Relaxed structures from a DFT study of a neutral As atom on Si's site in clean Si(001)-2×1, with its top layer of Ge

They can include metastable forms and reference structures, such as a clean host or a free molecule. Learned potentials proposed many of the starting structures, and made any amorphous part.

A slab (AsGe16H32Si207, net moment 1 μB), relaxed in r2SCAN+rVV10 with the first 64 atoms held:
256
Lattice="15.3748 0 0 0 15.3748 0 0 0 32.5" pbc="T T F"
H 1.133 1.922 6
H 2.711 1.922 6
H 4.977 1.922 6
H 6.554 1.922 6
H 8.82 1.922 6
H 10.398 1.922 6
H 12.664 1.922 6
H 14.242 1.922 6
H 1.133 5.766 6
H 2.711 5.766 6
H 4.977 5.766 6
H 6.554 5.766 6
H 8.82 5.766 6
H 10.398 5.766 6
H 12.664 5.766 6
H 14.242 5.766 6
H 1.133 9.609 6
H 2.711 9.609 6
H 4.977 9.609 6
H 6.554 9.609 6
H 8.82 9.609 6
H 10.398 9.609 6
H 12.664 9.609 6
H 14.242 9.609 6
H 1.133 13.453 6
H 2.711 13.453 6
H 4.977 13.453 6
H 6.554 13.453 6
H 8.82 13.453 6
H 10.398 13.453 6
H 12.664 13.453 6
H 14.242 13.453 6
Si 0 1.922 6.968
Si 3.844 1.922 6.968
Si 7.687 1.922 6.968
Si 11.531 1.922 6.968
Si 0 5.766 6.968
Si 3.844 5.766 6.968
Si 7.687 5.766 6.968
Si 11.531 5.766 6.968
Si 0 9.609 6.968
Si 3.844 9.609 6.968
Si 7.687 9.609 6.968
Si 11.531 9.609 6.968
Si 0 13.453 6.968
Si 3.844 13.453 6.968
Si 7.687 13.453 6.968
Si 11.531 13.453 6.968
Si 0 0 8.327
Si 3.844 0 8.327
Si 7.687 0 8.327
Si 11.531 0 8.327
Si 0 3.844 8.327
Si 3.844 3.844 8.327
Si 7.687 3.844 8.327
Si 11.531 3.844 8.327
Si 0 7.687 8.327
Si 3.844 7.687 8.327
Si 7.687 7.687 8.327
Si 11.531 7.687 8.327
Si 0 11.531 8.327
Si 3.844 11.531 8.327
Si 7.687 11.531 8.327
Si 11.531 11.531 8.327
Si 1.922 0 9.681
Si 5.766 0 9.687
Si 9.61 0 9.681
Si 13.453 0 9.687
Si 1.921 3.843 9.682
Si 5.765 3.844 9.687
Si 9.609 3.844 9.682
Si 13.453 3.844 9.687
Si 1.922 7.687 9.681
Si 5.766 7.687 9.687
Si 9.61 7.687 9.682
Si 13.453 7.687 9.687
Si 1.922 11.531 9.681
Si 5.765 11.531 9.687
Si 9.609 11.531 9.682
Si 13.453 11.531 9.687
Si 1.921 1.921 11.038
Si 5.766 1.922 11.048
Si 9.61 1.922 11.038
Si 13.453 1.922 11.048
Si 1.921 5.765 11.037
Si 5.766 5.765 11.048
Si 9.61 5.765 11.038
Si 13.453 5.766 11.048
Si 1.921 9.609 11.037
Si 5.766 9.609 11.047
Si 9.61 9.609 11.037
Si 13.453 9.609 11.048
Si 1.921 13.453 11.037
Si 5.766 13.453 11.048
Si 9.61 13.453 11.037
Si 13.453 13.454 11.047
Si 0.005 1.921 12.403
Si 3.837 1.922 12.401
Si 7.694 1.921 12.401
Si 11.526 1.922 12.402
Si 0.006 5.765 12.402
Si 3.837 5.765 12.401
Si 7.694 5.765 12.401
Si 11.526 5.765 12.402
Si 0.006 9.609 12.402
Si 3.837 9.609 12.4
Si 7.694 9.609 12.401
Si 11.526 9.61 12.401
Si 0.006 13.453 12.401
Si 3.837 13.454 12.4
Si 7.694 13.453 12.401
Si 11.526 13.454 12.401
Si 0.006 -0.001 13.762
Si 3.831 0 13.76
Si 7.695 -0.001 13.761
Si 11.52 0 13.761
Si 0.012 3.843 13.761
Si 3.837 3.844 13.76
Si 7.702 3.843 13.76
Si 11.527 3.843 13.761
Si 0.006 7.687 13.761
Si 3.83 7.687 13.759
Si 7.694 7.687 13.76
Si 11.519 7.688 13.76
Si 0.01 11.532 13.761
Si 3.834 11.532 13.757
Si 7.7 11.531 13.759
Si 11.526 11.532 13.76
Si 1.919 0.001 15.14
Si 5.762 0 15.1
Si 9.607 -0.001 15.14
Si 1.926 3.844 15.14
Si 5.77 3.842 15.097
Si 9.615 3.842 15.139
Si 13.457 3.842 15.103
Si 1.918 7.688 15.139
Si 5.761 7.688 15.098
Si 9.606 7.687 15.138
Si 13.449 7.686 15.101
Si 1.923 11.534 15.137
Si 5.767 11.534 15.094
Si 9.614 11.533 15.138
Si 13.455 11.531 15.103
Si 13.449 15.372 15.102
Si 5.767 5.764 16.447
Si 5.761 9.613 16.443
Si 5.764 13.452 16.449
Si 1.924 1.923 16.509
Si 5.769 1.922 16.451
Si 9.615 1.92 16.507
Si 13.458 1.919 16.453
Si 1.922 5.766 16.507
Si 9.613 5.765 16.505
Si 13.453 5.765 16.453
Si 1.917 9.612 16.504
Si 9.61 9.611 16.503
Si 13.45 9.607 16.453
Si 1.92 13.454 16.507
Si 9.61 13.452 16.508
Si 13.449 13.451 16.456
Si 3.877 1.924 17.839
Si 7.663 1.918 17.836
Si 11.566 1.913 17.839
Si 15.35 1.922 17.842
Si 3.876 5.768 17.835
Si 7.661 5.762 17.832
Si 11.561 5.763 17.842
Si 15.346 5.763 17.84
Si 3.869 9.62 17.83
Si 7.654 9.619 17.826
Si 11.557 9.604 17.841
Si 15.344 9.609 17.84
Si 3.872 13.459 17.836
Si 7.657 13.453 17.835
Si 11.556 13.452 17.847
Si 15.345 13.453 17.84
Si 3.914 0.004 19.2
Si 15.349 -0.001 19.201
Si 3.876 3.848 19.197
Si 7.637 3.841 19.194
Si 11.571 3.836 19.193
Si 15.314 3.844 19.202
Si 3.896 7.697 19.183
Si 7.657 7.695 19.173
Si 11.589 7.684 19.205
Si 15.341 7.685 19.198
Si 3.866 11.539 19.195
Si 7.619 11.532 19.196
Si 11.551 11.524 19.202
Si 15.305 11.531 19.199
Si 7.667 15.371 19.196
Si 11.593 15.372 19.209
Si 1.949 0.002 20.463
Si 1.907 3.846 20.465
Si 9.603 3.806 20.459
Si 1.94 7.69 20.459
Si 9.61 7.684 20.46
Si 1.895 11.536 20.462
Si 9.578 11.525 20.469
Si 9.628 15.373 20.476
Si 5.798 0.009 20.644
Si 5.757 3.83 20.64
Si 5.787 7.718 20.614
Si 5.737 11.549 20.643
Si 13.425 11.528 20.649
Si 13.481 0.001 20.653
Si 13.435 3.835 20.652
Si 13.472 7.678 20.653
Si 1.934 1.924 21.805
Si 9.648 1.909 21.828
Si 9.69 5.739 21.753
Si 1.937 5.771 21.804
Si 1.915 9.611 21.797
Si 9.602 9.597 21.813
Si 9.61 13.444 21.807
Si 1.924 13.456 21.808
Si 5.732 5.791 21.975
Si 13.447 5.757 22.045
Si 5.746 9.624 22.027
Si 13.451 9.604 22.038
Si 13.455 13.45 22.039
Si 5.773 13.467 22.044
Si 5.793 1.921 22.051
Si 13.45 1.917 22.051
As 7.802 5.709 23.24
Si 3.783 1.798 23.3
Si 11.456 1.833 23.317
Si 0.086 2.051 23.3
Si 7.797 2.08 23.315
Si 0.084 5.629 23.304
Si 11.439 5.812 23.308
Si 3.78 5.907 23.318
Si 3.754 9.492 23.299
Si 11.45 9.486 23.308
Si 0.076 9.734 23.305
Si 7.731 9.811 23.304
Si 0.078 13.324 23.308
Si 7.776 13.365 23.311
Si 3.772 13.595 23.308
Si 11.458 13.584 23.306
Ge 0.942 0.001 24.116
Ge 8.673 0.034 24.118
Ge 2.925 3.846 24.117
Ge 0.94 7.682 24.114
Ge 8.709 7.816 24.1
Ge 2.904 11.547 24.114
Ge 10.595 11.541 24.114
Ge 10.772 3.822 24.434
Ge 3.322 0.011 24.917
Ge 11.039 0.011 24.902
Ge 0.544 3.84 24.916
Ge 11.054 7.65 24.893
Ge 3.321 7.705 24.922
Ge 0.527 11.529 24.916
Ge 8.214 11.574 24.926
Ge 8.268 3.861 24.961

A slab (AsGe16H32Si207, net moment 1 μB), relaxed in r2SCAN+rVV10 with the first 64 atoms held:
256
Lattice="15.3748 0 0 0 15.3748 0 0 0 32.5" pbc="T T F"
H 1.133 1.922 6
H 2.711 1.922 6
H 4.977 1.922 6
H 6.554 1.922 6
H 8.82 1.922 6
H 10.398 1.922 6
H 12.664 1.922 6
H 14.242 1.922 6
H 1.133 5.766 6
H 2.711 5.766 6
H 4.977 5.766 6
H 6.554 5.766 6
H 8.82 5.766 6
H 10.398 5.766 6
H 12.664 5.766 6
H 14.242 5.766 6
H 1.133 9.609 6
H 2.711 9.609 6
H 4.977 9.609 6
H 6.554 9.609 6
H 8.82 9.609 6
H 10.398 9.609 6
H 12.664 9.609 6
H 14.242 9.609 6
H 1.133 13.453 6
H 2.711 13.453 6
H 4.977 13.453 6
H 6.554 13.453 6
H 8.82 13.453 6
H 10.398 13.453 6
H 12.664 13.453 6
H 14.242 13.453 6
Si 0 1.922 6.968
Si 3.844 1.922 6.968
Si 7.687 1.922 6.968
Si 11.531 1.922 6.968
Si 0 5.766 6.968
Si 3.844 5.766 6.968
Si 7.687 5.766 6.968
Si 11.531 5.766 6.968
Si 0 9.609 6.968
Si 3.844 9.609 6.968
Si 7.687 9.609 6.968
Si 11.531 9.609 6.968
Si 0 13.453 6.968
Si 3.844 13.453 6.968
Si 7.687 13.453 6.968
Si 11.531 13.453 6.968
Si 0 0 8.327
Si 3.844 0 8.327
Si 7.687 0 8.327
Si 11.531 0 8.327
Si 0 3.844 8.327
Si 3.844 3.844 8.327
Si 7.687 3.844 8.327
Si 11.531 3.844 8.327
Si 0 7.687 8.327
Si 3.844 7.687 8.327
Si 7.687 7.687 8.327
Si 11.531 7.687 8.327
Si 0 11.531 8.327
Si 3.844 11.531 8.327
Si 7.687 11.531 8.327
Si 11.531 11.531 8.327
Si 1.922 0 9.681
Si 5.765 0 9.687
Si 9.609 0 9.682
Si 13.453 0 9.687
Si 1.922 3.844 9.681
Si 5.766 3.844 9.687
Si 9.61 3.844 9.682
Si 13.453 3.844 9.687
Si 1.921 7.688 9.682
Si 5.765 7.688 9.687
Si 9.609 7.688 9.682
Si 13.453 7.687 9.687
Si 1.922 11.531 9.681
Si 5.766 11.531 9.687
Si 9.61 11.531 9.681
Si 13.453 11.531 9.687
Si 1.921 1.922 11.037
Si 5.766 1.922 11.048
Si 9.61 1.922 11.037
Si 13.453 1.922 11.048
Si 1.921 5.766 11.037
Si 5.766 5.766 11.048
Si 9.61 5.766 11.038
Si 13.453 5.766 11.048
Si 1.921 9.61 11.038
Si 5.766 9.609 11.048
Si 9.61 9.609 11.038
Si 13.453 9.609 11.048
Si 1.921 13.453 11.037
Si 5.765 13.453 11.047
Si 9.61 13.453 11.037
Si 13.453 13.452 11.047
Si 0.006 1.921 12.402
Si 3.837 1.922 12.4
Si 7.694 1.921 12.401
Si 11.525 1.922 12.402
Si 0.006 5.765 12.402
Si 3.837 5.766 12.401
Si 7.694 5.765 12.401
Si 11.526 5.766 12.402
Si 0.005 9.609 12.403
Si 3.837 9.61 12.401
Si 7.694 9.61 12.401
Si 11.526 9.61 12.402
Si 0.005 13.452 12.401
Si 3.837 13.452 12.4
Si 7.694 13.452 12.401
Si 11.526 13.453 12.401
Si 0.01 -0.001 13.761
Si 3.834 -0.001 13.757
Si 7.7 -0.001 13.759
Si 11.526 0 13.76
Si 0.006 3.843 13.761
Si 3.83 3.845 13.759
Si 7.694 3.843 13.76
Si 11.519 3.844 13.76
Si 0.012 7.687 13.762
Si 3.837 7.688 13.76
Si 7.702 7.687 13.76
Si 11.527 7.688 13.761
Si 0.006 11.531 13.762
Si 3.831 11.532 13.76
Si 7.695 11.531 13.761
Si 11.52 11.532 13.761
Si 13.455 0 15.103
Si 1.918 3.843 15.14
Si 5.761 3.844 15.098
Si 9.606 3.844 15.139
Si 13.449 3.845 15.101
Si 1.926 7.687 15.14
Si 5.77 7.689 15.097
Si 9.615 7.689 15.139
Si 13.457 7.689 15.103
Si 1.919 11.53 15.14
Si 5.762 11.532 15.1
Si 9.607 11.532 15.14
Si 13.449 11.534 15.102
Si 1.923 15.372 15.137
Si 5.767 15.372 15.094
Si 9.614 15.373 15.138
Si 5.761 1.918 16.443
Si 5.767 5.767 16.447
Si 5.769 9.609 16.45
Si 5.764 13.454 16.45
Si 1.917 1.919 16.504
Si 9.61 1.92 16.503
Si 13.45 1.924 16.453
Si 1.921 5.765 16.507
Si 9.613 5.766 16.505
Si 13.453 5.766 16.453
Si 1.924 9.608 16.509
Si 9.615 9.611 16.507
Si 13.457 9.612 16.452
Si 1.92 13.452 16.507
Si 9.61 13.453 16.508
Si 13.449 13.455 16.457
Si 3.869 1.911 17.83
Si 7.654 1.913 17.826
Si 11.557 1.926 17.841
Si 15.343 1.922 17.84
Si 3.875 5.763 17.835
Si 7.661 5.77 17.832
Si 11.56 5.767 17.842
Si 15.346 5.769 17.84
Si 3.877 9.607 17.838
Si 7.663 9.614 17.836
Si 11.566 9.617 17.839
Si 15.35 9.61 17.841
Si 3.872 13.446 17.837
Si 7.657 13.453 17.835
Si 11.556 13.453 17.847
Si 15.345 13.453 17.84
Si 7.619 0 19.196
Si 11.551 0.007 19.202
Si 15.305 0.001 19.199
Si 3.896 3.834 19.183
Si 7.658 3.837 19.174
Si 11.589 3.846 19.205
Si 15.341 3.846 19.198
Si 3.876 7.683 19.197
Si 7.638 7.691 19.194
Si 11.571 7.695 19.193
Si 15.314 7.688 19.202
Si 3.914 11.527 19.2
Si 7.667 11.536 19.196
Si 11.593 11.533 19.21
Si 15.349 11.532 19.201
Si 3.866 15.367 19.195
Si 9.578 0.007 20.469
Si 1.94 3.84 20.459
Si 9.61 3.847 20.461
Si 1.907 7.686 20.465
Si 9.603 7.725 20.459
Si 1.949 11.528 20.463
Si 9.627 11.533 20.476
Si 1.895 15.37 20.462
Si 13.424 0.002 20.649
Si 5.787 3.813 20.614
Si 5.757 7.701 20.64
Si 5.798 11.522 20.644
Si 5.737 15.356 20.643
Si 13.472 3.852 20.653
Si 13.435 7.695 20.652
Si 13.481 11.529 20.653
Si 1.914 1.92 21.799
Si 9.602 1.935 21.815
Si 1.937 5.76 21.801
Si 9.69 5.792 21.753
Si 1.934 9.607 21.808
Si 9.648 9.623 21.829
Si 1.924 13.449 21.805
Si 9.61 13.462 21.806
Si 5.746 1.907 22.028
Si 13.451 1.927 22.038
Si 5.733 5.74 21.974
Si 13.446 5.773 22.044
Si 5.774 13.438 22.043
Si 13.455 13.455 22.039
Si 5.793 9.61 22.052
Si 13.45 9.613 22.052
As 7.802 5.82 23.24
Si 7.73 1.719 23.305
Si 0.075 1.793 23.307
Si 3.754 2.043 23.301
Si 11.45 2.048 23.309
Si 3.78 5.629 23.316
Si 11.439 5.721 23.308
Si 0.085 5.897 23.301
Si 7.796 9.449 23.315
Si 0.085 9.476 23.302
Si 3.785 9.737 23.302
Si 11.456 9.699 23.317
Si 3.772 13.315 23.306
Si 11.458 13.324 23.305
Si 7.776 13.539 23.31
Si 0.08 13.576 23.306
Ge 8.709 3.713 24.1
Ge 0.94 3.845 24.113
Ge 2.925 7.69 24.117
Ge 0.943 11.525 24.116
Ge 8.672 11.495 24.117
Ge 2.904 15.363 24.114
Ge 10.595 15.367 24.114
Ge 10.773 7.71 24.434
Ge 3.32 3.832 24.922
Ge 11.054 3.883 24.894
Ge 0.544 7.685 24.916
Ge 3.323 11.525 24.917
Ge 11.038 11.522 24.9
Ge 8.214 15.33 24.927
Ge 0.527 15.371 24.916
Ge 8.269 7.668 24.961

A slab (AsGe16H32Si207, net moment 1 μB), relaxed in r2SCAN+rVV10 with the first 64 atoms held:
256
Lattice="15.3748 0 0 0 15.3748 0 0 0 32.5" pbc="T T F"
H 1.133 1.922 6
H 2.711 1.922 6
H 4.977 1.922 6
H 6.554 1.922 6
H 8.82 1.922 6
H 10.398 1.922 6
H 12.664 1.922 6
H 14.242 1.922 6
H 1.133 5.766 6
H 2.711 5.766 6
H 4.977 5.766 6
H 6.554 5.766 6
H 8.82 5.766 6
H 10.398 5.766 6
H 12.664 5.766 6
H 14.242 5.766 6
H 1.133 9.609 6
H 2.711 9.609 6
H 4.977 9.609 6
H 6.554 9.609 6
H 8.82 9.609 6
H 10.398 9.609 6
H 12.664 9.609 6
H 14.242 9.609 6
H 1.133 13.453 6
H 2.711 13.453 6
H 4.977 13.453 6
H 6.554 13.453 6
H 8.82 13.453 6
H 10.398 13.453 6
H 12.664 13.453 6
H 14.242 13.453 6
Si 0 1.922 6.968
Si 3.844 1.922 6.968
Si 7.687 1.922 6.968
Si 11.531 1.922 6.968
Si 0 5.766 6.968
Si 3.844 5.766 6.968
Si 7.687 5.766 6.968
Si 11.531 5.766 6.968
Si 0 9.609 6.968
Si 3.844 9.609 6.968
Si 7.687 9.609 6.968
Si 11.531 9.609 6.968
Si 0 13.453 6.968
Si 3.844 13.453 6.968
Si 7.687 13.453 6.968
Si 11.531 13.453 6.968
Si 0 0 8.327
Si 3.844 0 8.327
Si 7.687 0 8.327
Si 11.531 0 8.327
Si 0 3.844 8.327
Si 3.844 3.844 8.327
Si 7.687 3.844 8.327
Si 11.531 3.844 8.327
Si 0 7.687 8.327
Si 3.844 7.687 8.327
Si 7.687 7.687 8.327
Si 11.531 7.687 8.327
Si 0 11.531 8.327
Si 3.844 11.531 8.327
Si 7.687 11.531 8.327
Si 11.531 11.531 8.327
Si 1.922 0 9.681
Si 5.765 0 9.687
Si 9.609 0 9.681
Si 13.453 0 9.687
Si 1.922 3.844 9.681
Si 5.766 3.843 9.687
Si 9.609 3.844 9.681
Si 13.453 3.844 9.687
Si 1.922 7.688 9.681
Si 5.765 7.688 9.687
Si 9.609 7.688 9.681
Si 13.453 7.688 9.687
Si 1.922 11.531 9.681
Si 5.766 11.531 9.687
Si 9.609 11.531 9.681
Si 13.453 11.531 9.687
Si 1.921 1.922 11.037
Si 5.766 1.922 11.048
Si 9.61 1.922 11.037
Si 13.453 1.922 11.048
Si 1.921 5.766 11.037
Si 5.766 5.766 11.047
Si 9.61 5.766 11.037
Si 13.453 5.766 11.048
Si 1.921 9.609 11.037
Si 5.766 9.61 11.048
Si 9.61 9.61 11.037
Si 13.453 9.61 11.048
Si 1.922 13.453 11.037
Si 5.766 13.453 11.048
Si 9.609 13.453 11.037
Si 13.453 13.453 11.049
Si 0.006 1.921 12.401
Si 3.837 1.921 12.401
Si 7.694 1.921 12.401
Si 11.525 1.921 12.401
Si 0.006 5.765 12.402
Si 3.837 5.766 12.401
Si 7.694 5.765 12.401
Si 11.525 5.766 12.402
Si 0.006 9.61 12.401
Si 3.837 9.61 12.401
Si 7.694 9.61 12.401
Si 11.525 9.61 12.401
Si 0.007 13.453 12.402
Si 3.837 13.453 12.401
Si 7.694 13.453 12.401
Si 11.524 13.453 12.402
Si 0.012 0 13.761
Si 3.836 0 13.761
Si 7.7 -0.001 13.761
Si 11.524 0 13.761
Si 0.005 3.843 13.76
Si 3.83 3.844 13.759
Si 7.695 3.843 13.759
Si 11.52 3.844 13.76
Si 0.011 7.687 13.76
Si 3.836 7.688 13.759
Si 7.701 7.688 13.759
Si 11.526 7.688 13.76
Si 0.007 11.531 13.761
Si 3.831 11.532 13.761
Si 7.695 11.531 13.761
Si 11.519 11.531 13.761
Si 1.925 -0.001 15.141
Si 9.612 0 15.141
Si 1.917 3.842 15.138
Si 5.762 3.841 15.096
Si 9.607 3.842 15.139
Si 13.449 3.843 15.101
Si 1.925 7.689 15.138
Si 5.769 7.69 15.096
Si 9.614 7.689 15.138
Si 13.456 7.689 15.1
Si 1.919 11.531 15.141
Si 5.762 11.533 15.099
Si 9.606 11.532 15.141
Si 13.45 11.533 15.101
Si 5.769 15.373 15.099
Si 13.456 15.373 15.1
Si 5.764 1.921 16.448
Si 13.45 1.919 16.45
Si 5.766 5.766 16.443
Si 13.453 5.766 16.45
Si 5.767 9.61 16.448
Si 13.456 9.611 16.45
Si 1.918 1.922 16.508
Si 9.61 1.922 16.509
Si 1.916 5.765 16.503
Si 9.615 5.766 16.503
Si 1.921 9.609 16.509
Si 9.613 9.609 16.508
Si 1.919 13.453 16.509
Si 5.766 13.453 16.453
Si 9.612 13.453 16.509
Si 13.453 13.453 16.455
Si 3.873 1.915 17.836
Si 7.655 1.914 17.836
Si 11.56 1.92 17.841
Si 15.341 1.916 17.838
Si 3.872 5.764 17.826
Si 7.659 5.767 17.826
Si 11.562 5.763 17.84
Si 15.343 5.768 17.84
Si 3.876 9.617 17.836
Si 7.658 9.616 17.836
Si 11.565 9.615 17.838
Si 15.346 9.611 17.841
Si 3.871 13.452 17.837
Si 7.66 13.454 17.837
Si 11.561 13.453 17.843
Si 15.345 13.453 17.843
Si 11.558 0 19.202
Si 15.309 -0.001 19.206
Si 3.883 3.846 19.188
Si 7.675 3.847 19.184
Si 11.595 3.841 19.201
Si 15.334 3.841 19.189
Si 3.856 7.684 19.184
Si 7.648 7.685 19.188
Si 11.571 7.69 19.189
Si 15.311 7.69 19.201
Si 3.904 11.534 19.202
Si 7.666 11.534 19.198
Si 11.597 11.532 19.205
Si 15.347 11.531 19.202
Si 3.865 15.372 19.198
Si 7.628 15.372 19.203
Si 1.923 3.833 20.459
Si 9.63 3.833 20.468
Si 1.901 7.699 20.469
Si 9.608 7.699 20.46
Si 1.941 11.534 20.472
Si 9.632 11.535 20.471
Si 1.899 15.372 20.472
Si 9.59 15.373 20.473
Si 5.786 3.79 20.605
Si 5.745 7.741 20.605
Si 5.792 11.536 20.639
Si 5.739 15.37 20.639
Si 13.427 0.001 20.655
Si 13.474 3.843 20.652
Si 13.432 7.688 20.653
Si 13.479 11.53 20.655
Si 1.913 1.921 21.806
Si 9.605 1.918 21.814
Si 1.908 5.761 21.773
Si 9.623 5.77 21.773
Si 1.926 9.614 21.815
Si 9.618 9.611 21.806
Si 1.921 13.453 21.812
Si 9.61 13.453 21.813
Si 13.45 1.924 22.048
As 5.766 5.765 22.028
Si 13.453 5.765 22.042
Si 13.455 9.607 22.048
Si 5.765 13.453 22.043
Si 13.453 13.453 22.046
Si 5.759 1.908 22.051
Si 5.772 9.623 22.051
Si 0.079 1.789 23.309
Si 7.76 1.775 23.304
Si 3.754 2.046 23.294
Si 11.446 2.05 23.309
Si 3.698 5.631 23.313
Si 11.441 5.645 23.297
Si 0.09 5.884 23.296
Si 7.833 5.898 23.313
Si 0.085 9.48 23.309
Si 7.777 9.485 23.294
Si 11.452 9.741 23.309
Si 3.771 9.757 23.304
Si 3.766 13.326 23.305
Si 11.453 13.327 23.308
Si 0.079 13.577 23.308
Si 7.765 13.579 23.305
Ge 10.594 -0.001 24.119
Ge 0.94 3.837 24.121
Ge 8.605 3.815 24.124
Ge 2.925 7.715 24.121
Ge 10.59 7.692 24.119
Ge 0.936 11.53 24.122
Ge 8.623 11.534 24.118
Ge 2.908 15.371 24.116
Ge 3.333 3.826 24.923
Ge 10.979 3.852 24.908
Ge 0.552 7.677 24.906
Ge 8.199 7.705 24.921
Ge 3.314 11.54 24.917
Ge 10.995 11.534 24.913
Ge 0.537 15.37 24.911
Ge 8.218 15.365 24.915
